Relaxed structures: Fd-3m MgAl2O4(111) on Cmc21 Ca3Ti2O7(110)

2 cells of MgAl2O4(111) on 1 of Ca3Ti2O7(110), with [1-10] along [001]; the film is strained by +2.0% and −4.6% in the plane and +0.7% along its normal. The learned potential PET-MAD placed the film on the substrate, for up to three pairs of terminations. DFT then relaxed up to 6 Å on each side of the interface, with the rest of the substrate held and the rest of the film rigid, and the same atoms of each slab alone.

The interface (32 Al, 24 Ca, 16 Mg, 120 O and 16 Ti atoms), relaxed in r2SCAN+rVV10:
208
Lattice="5.4357 0 0 0 10.0736 0 0 0 53.76" pbc="T T F"
O 0.667 6.785 6.798
Ca 4.968 8.643 7.305
O 2.7 8.671 7.266
O 2.763 5.071 7.709
Ti 2.197 6.961 7.709
O 0.708 3.107 7.847
Ca 5.047 5.185 8.073
Ti 2.204 3.514 8.716
O 4.127 7.168 8.914
Ca 5.004 1.819 9.329
O 1.423 7.282 9.349
O 5.378 9.631 9.292
O 2.663 1.769 9.376
Ca 2.334 9.5 9.56
O 4.097 4.009 9.812
O 1.399 4.239 10.191
Ti 5.169 7.887 10.294
Ca 2.708 6.074 10.848
O 5.124 6.192 11.23
Ti 5.159 4.228 11.322
O 3.681 8.54 11.288
O 5.384 2.287 11.528
Ca 2.317 2.562 11.716
O 0.963 8.607 11.724
Ca 5.029 0.264 12.48
O 3.668 4.311 12.491
O 2.615 0.53 12.71
O 0.95 4.424 12.897
Ti 2.49 8.676 12.895
O 2.432 6.715 13.046
Ca 5.433 6.824 13.437
Ti 2.49 4.958 13.929
O 4.092 8.699 14.075
Ca 5.029 3.321 14.432
O 1.375 8.811 14.477
O 5.333 1.073 14.662
O 2.615 3.212 14.766
Ca 2.311 0.964 14.997
O 4.092 5.548 14.951
O 1.375 5.66 15.354
Ti 5.208 9.401 15.499
Ca 2.715 7.535 15.992
O 5.15 7.644 16.383
Ti 5.208 5.682 16.534
O 3.668 9.935 16.531
O 5.333 3.755 16.718
Ca 2.311 4.021 16.949
O 0.95 10.048 16.937
Ca 5.029 1.711 17.682
O 3.668 5.758 17.693
O 2.615 1.977 17.912
Ti 2.49 0.05 18.097
O 0.95 5.871 18.099
O 2.432 8.162 18.248
Ca 5.433 8.271 18.639
Ti 2.49 6.405 19.131
O 4.092 0.072 19.277
Ca 5.029 4.768 19.634
O 1.375 0.184 19.679
O 5.333 2.52 19.864
O 2.615 4.659 19.968
Ca 2.311 2.412 20.199
O 4.092 6.995 20.153
O 1.375 7.107 20.556
Ti 5.208 0.774 20.701
Ca 2.715 8.982 21.194
O 5.15 9.091 21.585
O 3.668 1.308 21.733
Ti 5.208 7.13 21.736
O 5.333 5.202 21.92
O 0.951 1.45 22.089
Ca 2.319 5.456 22.119
Ca 5.047 3.157 22.918
O 3.632 7.196 22.906
O 2.642 3.46 23.106
Ti 2.479 1.505 23.314
O 0.919 7.304 23.381
O 2.4 9.62 23.395
Ca 5.433 9.871 23.709
Ti 2.468 7.842 24.329
O 4.016 1.555 24.561
O 1.26 1.681 24.737
Ca 5.004 6.257 24.996
O 5.366 4.046 25.1
O 4.147 8.572 25.186
Ca 2.267 3.895 25.348
O 2.639 6.208 25.297
O 1.401 8.856 25.744
Ti 5.074 2.44 26.02
Ca 2.578 0.708 26.378
Ti 5.235 8.795 26.596
O 3.571 2.903 26.939
O 4.757 0.437 27.104
O 0.961 2.252 27.279
O 5.114 7.176 27.305
Ca 3.089 6.08 28.194
Al 0.187 1.156 28.617
Mg 2.893 2.771 28.945
Mg 0.204 7.697 29.27
O 0.247 9.6 29.46
O 1.498 1.693 29.724
O 4.358 1.748 29.676
O 2.926 4.477 29.694
O 1.693 6.753 29.737
O 0.2 4.276 29.836
O 2.946 9.316 29.785
O 4.223 6.744 29.895
Al 1.608 0.084 30.773
Al 4.242 0.086 30.785
Al 0.205 2.687 30.825
Al 1.553 5.129 30.768
Al 4.281 5.112 30.819
Al 2.923 7.638 30.815
O 0.193 0.916 31.704
O 2.892 5.966 31.805
O 2.919 0.71 31.947
O 1.445 3.513 31.926
O 4.393 3.515 31.933
O 1.658 8.583 31.879
O 4.178 8.595 31.902
O 0.206 5.721 31.984
Mg 2.917 2.534 32.599
Mg 0.199 7.546 32.594
Al 0.208 4.231 33.161
Al 2.92 9.264 33.158
Mg 0.199 0.883 33.681
Mg 2.916 5.912 33.721
O 0.204 2.703 34.37
O 1.439 4.918 34.4
O 4.399 4.922 34.4
O 2.922 7.739 34.37
O 1.681 9.959 34.4
O 4.157 9.954 34.4
O 2.921 2.475 34.521
O 0.203 7.512 34.521
Al 2.919 0.824 35.501
Al 1.561 3.341 35.501
Al 4.279 3.342 35.5
Al 0.202 5.86 35.501
Al 1.561 8.379 35.5
Al 4.279 8.378 35.501
O 0.201 4.208 36.48
O 2.919 9.244 36.48
O 1.683 1.766 36.602
O 4.159 1.762 36.6
O 2.918 3.98 36.631
O 1.441 6.799 36.6
O 4.4 6.803 36.602
O 0.2 9.017 36.631
Mg 0.204 0.773 37.277
Mg 2.922 5.81 37.277
Al 2.921 2.502 37.843
Al 0.203 7.539 37.843
Mg 0.2 4.231 38.41
Mg 2.918 9.268 38.41
O 2.922 1.024 39.056
O 1.681 3.243 39.086
O 4.157 3.239 39.086
O 0.204 6.06 39.056
O 1.439 8.276 39.086
O 4.399 8.28 39.086
O 0.203 0.796 39.206
O 2.921 5.833 39.206
Al 1.561 1.663 40.186
Al 4.279 1.662 40.187
Al 2.919 4.181 40.187
Al 1.561 6.699 40.187
Al 4.279 6.7 40.186
Al 0.202 9.218 40.187
O 2.919 2.529 41.166
O 0.201 7.565 41.166
O 1.441 0.083 41.286
O 4.4 0.087 41.287
O 0.2 2.301 41.317
O 1.683 5.124 41.287
O 4.159 5.12 41.286
O 2.918 7.338 41.317
Mg 0.204 4.13 42.008
Mg 2.922 9.153 42.04
Al 0.203 0.801 42.515
Al 2.921 5.801 42.562
Mg 2.921 2.515 43.14
Mg 0.203 7.467 43.073
O 1.464 1.415 43.737
O 4.377 1.415 43.738
O 2.919 4.331 43.709
O 1.681 6.548 43.749
O 4.16 6.547 43.748
O 0.203 9.284 43.724
O 0.203 3.999 43.892
O 2.922 9.079 44.046
Al 1.507 10.004 44.837
Al 4.335 10.005 44.837
Al 2.921 7.276 44.866
Al 0.202 2.402 44.976
Al 1.562 4.804 44.992
Al 4.278 4.805 44.99
O 0.203 0.678 45.835
O 1.513 3.213 45.867
O 4.327 3.213 45.865
O 0.201 5.513 45.903
O 2.919 5.754 45.852
O 2.92 0.502 46.142
O 1.636 8.303 46.135
O 4.207 8.301 46.136
Mg 0.204 7.172 46.536
Mg 2.92 2.36 46.582
Al 2.923 9.062 46.964

The strained slab of Fd-3m MgAl2O4(111) alone (32 Al, 16 Mg and 64 O atoms), relaxed in r2SCAN+rVV10:
112
Lattice="5.4357 0 0 0 10.0736 0 0 0 32" pbc="T T F"
Al 0.193 0.962 6.969
Mg 0.193 7.644 7.234
Mg 2.91 2.902 7.331
O 1.499 1.745 7.645
O 4.321 1.744 7.645
O 0.192 9.502 7.668
O 2.91 4.568 7.908
O 0.192 4.281 7.963
O 1.602 6.829 7.978
O 4.218 6.829 7.978
O 2.911 9.357 7.994
Al 1.553 5.229 8.859
Al 4.268 5.229 8.859
Al 2.91 7.627 8.891
Al 1.618 0.008 9.022
Al 4.204 0.009 9.022
Al 0.192 2.784 8.979
O 0.194 0.96 9.743
O 2.911 6.033 9.96
O 2.91 0.763 10.095
O 1.44 3.495 10.068
O 4.382 3.494 10.069
O 0.193 5.702 10.116
O 1.65 8.616 10.103
O 4.171 8.616 10.102
Mg 0.192 7.516 10.726
Mg 2.91 2.578 10.785
Al 0.193 4.245 11.3
Al 2.911 9.233 11.356
Mg 0.192 0.896 11.827
Mg 2.91 5.919 11.865
O 0.196 2.709 12.525
O 2.914 7.746 12.525
O 1.431 4.924 12.555
O 4.391 4.928 12.556
O 1.673 9.965 12.556
O 4.149 9.961 12.555
O 2.913 2.482 12.676
O 0.195 7.519 12.676
Al 2.912 0.83 13.656
Al 1.554 3.348 13.656
Al 4.271 3.349 13.655
Al 0.194 5.867 13.656
Al 1.553 8.386 13.655
Al 4.271 8.385 13.656
O 0.193 4.214 14.636
O 2.911 9.251 14.636
O 1.675 1.773 14.757
O 4.151 1.768 14.756
O 2.91 3.987 14.787
O 1.433 6.805 14.756
O 4.392 6.809 14.757
O 0.192 9.024 14.787
Mg 0.196 0.779 15.432
Mg 2.914 5.816 15.432
Al 2.913 2.509 15.999
Al 0.195 7.545 15.999
Mg 0.192 4.237 16.566
Mg 2.91 9.274 16.566
O 2.914 1.03 17.211
O 1.673 3.249 17.241
O 4.149 3.245 17.241
O 0.196 6.067 17.211
O 1.431 8.282 17.241
O 4.391 8.286 17.241
O 0.195 0.803 17.362
O 2.913 5.84 17.362
Al 1.553 1.67 18.341
Al 4.271 1.669 18.342
Al 2.912 4.188 18.342
Al 1.554 6.706 18.342
Al 4.271 6.707 18.341
Al 0.194 9.225 18.342
O 2.911 2.535 19.322
O 0.193 7.572 19.322
O 1.433 0.089 19.442
O 4.392 0.094 19.443
O 1.675 5.13 19.443
O 4.151 5.126 19.442
O 0.192 2.308 19.472
O 2.91 7.345 19.472
Mg 0.197 4.136 20.164
Mg 2.914 9.159 20.195
Al 0.195 0.807 20.67
Al 2.913 5.808 20.717
Mg 0.195 7.473 21.228
Mg 2.913 2.521 21.295
O 1.456 1.421 21.892
O 4.369 1.421 21.893
O 2.911 4.338 21.864
O 1.673 6.555 21.904
O 4.152 6.553 21.903
O 0.195 9.291 21.879
O 0.195 4.005 22.048
O 2.914 9.086 22.201
Al 2.913 7.283 23.021
Al 1.5 10.011 22.992
Al 4.327 10.011 22.992
Al 0.194 2.409 23.131
Al 1.554 4.811 23.147
Al 4.27 4.811 23.146
O 0.195 0.685 23.991
O 1.505 3.219 24.023
O 4.319 3.22 24.02
O 2.911 5.761 24.007
O 0.193 5.52 24.058
O 2.912 0.509 24.297
O 1.628 8.309 24.29
O 4.199 8.307 24.292
Mg 2.912 2.367 24.737
Mg 0.197 7.178 24.692
Al 2.915 9.068 25.119
